Crystal record: Al3AsS3 (Cm)

Al3AsS3 was built from In3AsS3 (Cm; itself a constructed crystal) by replacing In by Al.

Structure relaxed by HSE06 in the program VASP. Also run on that structure: G0W0@r2SCAN (VASP). Relaxed separately: r2SCAN (VASP).

Computing times, on virtual CPUs of a shared Intel Xeon server
Method | k-points | One run
HSE06 (VASP) | 3×3×2 | not given
r2SCAN (VASP) | 7×7×4 | not given
MS2 (GPAW) | 7×7×4 | 5.5 min on 4 CPUs
sX-LDA (VASP) | 4×4×2 | not given
G0W0@r2SCAN (VASP) | 4×4×2 | not given
evGW0@r2SCAN (VASP) | 4×4×2 | not given
G0W0+BSE (VASP) | 7×7×4 | not given
One run is the wall time to compute the 7-atom cell from scratch, at fixed geometry with those k-points, plus any analysis of its bands, orbitals and charges, which differs between methods. Semilocal runs correct the energies, forces and stresses of HSE06 (VASP) for a coarse k-mesh, and a single run's time leaves them out. The time of a method with +BSE in its name includes its semilocal bands and screening, but not the run whose gap it borrows.

The G0W0@r2SCAN gap is rough, as its basis and k-mesh aren't fully converged. The formation energy's elemental references include the S8 molecule. Optical values are for the mean permittivity over polarisations, from direct transitions, broadened by 0.1 eV or more, and lack excitons, local fields and phonons. They have a k-mesh of their own (12×12×6), which can leave them a few per cent off. For G0W0@r2SCAN they come from the transitions of r2SCAN, all moved by the difference between the direct gaps, which can jump by a few tenths of an eV where that gap changes its k-point or its bands. For HSE06 they come from its own bands, often on a coarser mesh. The onset of absorption is not the band gap. In tests on known crystals, it was typically 23% too low in PBEsol and 8% too low in r2SCAN, but 9% too high with the hybrid HSE06. In tests on transparent crystals, the index at 589 nm was typically 11% too high in PBEsol and 6% too high in r2SCAN, and 3 or 4% off with the hybrid HSE06. The HSE06 k-mesh is coarse, which can put its gap about 0.1 eV off.

{"space_group": "Cm (No. 8)", "abc_angstrom": [12.783, 3.765, 6.633], "angles": [90, 99.24, 90], "sites": [["S", "2a", 0.1735, 0, 0.0624], ["S", "2a", 0.6736, 0, 0.5606], ["S", "2a", 0.9368, 0, 0.3107], ["As", "2a", 0.4167, 0, 0.808], ["Al", "2a", 0.0005, 0, 0.0007], ["Al", "2a", 0.2225, 0, 0.7632], ["Al", "2a", 0.4938, 0, 0.4968]]}

Band gap (eV): HSE06 gives 2.38, G0W0@r2SCAN gives 2.85, r2SCAN gives 1.86
Formation energy (eV/atom): HSE06 gives −1.000, r2SCAN gives −1.051
Volume per atom (Å³): HSE06 gives 22.51, r2SCAN gives 22.40
Onset of strong absorption (10 per μm), in eV: HSE06 gives 4.35, G0W0@r2SCAN gives 4.86, r2SCAN gives 3.96
Reflectance at 589 nm (%): HSE06 gives 16.7, G0W0@r2SCAN gives 15.8, r2SCAN gives 18.4

In HSE06 the gap is direct. The self-consistent evGW0@r2SCAN in the program VASP gives a band gap of 2.91 eV.

At 0 K, PBEsol in the program VASP finds no imaginary vibration at the zone centre.